Relaxed structures: Fm-3m Co2MnGe(110) on P-4m2 InGaP2(100) [zincblende (110)]

1 cell of Co2MnGe(110) on 1 of InGaP2(100), with [1-10] along [010]; the film is strained by +0.7% and −0.6% in the plane and −0.1% along its normal. The learned potential PET-MAD placed the film on the substrate, for up to three pairs of terminations. DFT then relaxed up to 6 Å on each side of the interface, with the rest of the substrate held and the rest of the film rigid, and the same atoms of each slab alone.

The interface (12 Co, 6 Ga, 6 Ge, 6 In, 6 Mn and 12 P atoms), relaxed in r2SCAN+rVV10:
48
Lattice="3.9847 0 0 0 5.7092 0 0 0 48" pbc="T T F"
P 1.987 3.951 7.009
In 3.978 5.305 7.575
P 0.001 1.534 9.148
Ga 1.994 2.845 9.119
P 1.992 4.134 11.148
In 0.001 5.697 11.181
P 0 1.548 13.149
Ga 1.992 2.855 13.149
In 0 0 15.142
P 1.992 4.161 15.142
P 0 1.548 17.134
Ga 1.992 2.855 17.134
In 0 0 19.126
P 1.992 4.161 19.126
P 0 1.548 21.119
Ga 1.992 2.855 21.119
In 0 0 23.111
P 1.992 4.161 23.111
P 3.976 1.535 25.124
Ga 1.984 2.839 25.082
In 3.971 0.011 27.149
P 1.979 4.157 27.053
Ga 1.971 2.907 29.009
P 3.951 1.28 29.337
Co 3.942 2.891 30.907
Mn 1.952 1.363 30.998
Ge 1.95 4.368 31.119
Co 3.943 5.704 31.089
Co 1.952 2.839 33.018
Mn 3.944 4.255 33.044
Co 1.952 0.017 33.083
Ge 3.945 1.438 33.054
Co 3.936 2.847 35.048
Co 3.937 5.698 35.047
Mn 1.945 1.425 35.063
Ge 1.944 4.272 35.059
Ge 3.939 1.421 37.058
Co 1.947 2.848 37.058
Mn 3.939 4.276 37.058
Co 1.947 5.703 37.058
Mn 1.947 1.421 39.062
Co 3.939 2.848 39.062
Ge 1.947 4.276 39.062
Co 3.939 5.703 39.062
Ge 3.939 1.421 41.065
Co 1.947 2.848 41.065
Mn 3.939 4.276 41.065
Co 1.947 5.703 41.065

The strained slab of Fm-3m Co2MnGe(110) alone (12 Co, 6 Ge and 6 Mn atoms), relaxed in r2SCAN+rVV10:
24
Lattice="3.9847 0 0 0 5.7092 0 0 0 23.04" pbc="T T F"
Mn 1.64 1.6 6.487
Ge 1.64 4.454 6.525
Co 3.633 0.11 6.551
Co 3.633 3.09 6.551
Co 1.64 0.177 8.533
Ge 3.633 1.6 8.495
Co 1.64 3.022 8.533
Mn 3.633 4.454 8.537
Co 3.633 0.176 10.524
Mn 1.64 1.6 10.525
Co 3.633 3.024 10.524
Ge 1.64 4.454 10.519
Co 1.64 0.172 12.522
Ge 3.633 1.6 12.522
Co 1.64 3.027 12.522
Mn 3.633 4.454 12.522
Co 3.633 0.172 14.525
Mn 1.64 1.6 14.525
Co 3.633 3.027 14.525
Ge 1.64 4.454 14.525
Co 1.64 0.172 16.528
Ge 3.633 1.6 16.528
Co 1.64 3.027 16.528
Mn 3.633 4.454 16.528

The interface (12 Co, 6 Ga, 6 Ge, 6 In, 6 Mn and 12 P atoms), relaxed in r2SCAN+rVV10:
48
Lattice="3.9847 0 0 0 5.7092 0 0 0 48" pbc="T T F"
P 3.98 1.449 6.899
Ga 1.989 2.497 7.593
In 0.002 0.016 9.036
P 1.992 4.179 9.21
P 0.002 1.523 11.12
Ga 1.995 2.837 11.184
In 0 0 13.143
P 1.992 4.161 13.143
P 0 1.548 15.135
Ga 1.992 2.855 15.135
In 0 0 17.127
P 1.992 4.161 17.127
P 0 1.548 19.119
Ga 1.992 2.855 19.119
In 0 0 21.112
P 1.992 4.161 21.112
P 0 1.548 23.104
Ga 1.992 2.855 23.104
P 1.973 4.15 25.12
In 3.964 5.694 25.079
P 3.947 1.546 27.069
Ga 1.958 2.867 27.146
In 3.929 5.628 28.928
P 1.928 3.802 29.353
Mn 3.913 3.924 31.04
Co 1.92 5.435 30.975
Co 1.917 2.548 31.137
Ge 3.909 1.219 31.266
Mn 1.917 1.112 33.122
Ge 1.919 3.999 33.12
Co 3.911 5.39 33.107
Co 3.911 2.596 33.171
Ge 3.895 1.129 35.14
Co 1.903 2.558 35.129
Co 1.901 5.415 35.127
Mn 3.895 3.993 35.151
Mn 1.904 1.136 37.141
Co 3.896 2.563 37.141
Ge 1.904 3.99 37.141
Co 3.896 5.418 37.141
Ge 3.896 1.136 39.144
Co 1.904 2.563 39.144
Mn 3.896 3.99 39.144
Co 1.904 5.418 39.144
Mn 1.904 1.136 41.147
Co 3.896 2.563 41.147
Ge 1.904 3.99 41.147
Co 3.896 5.418 41.147
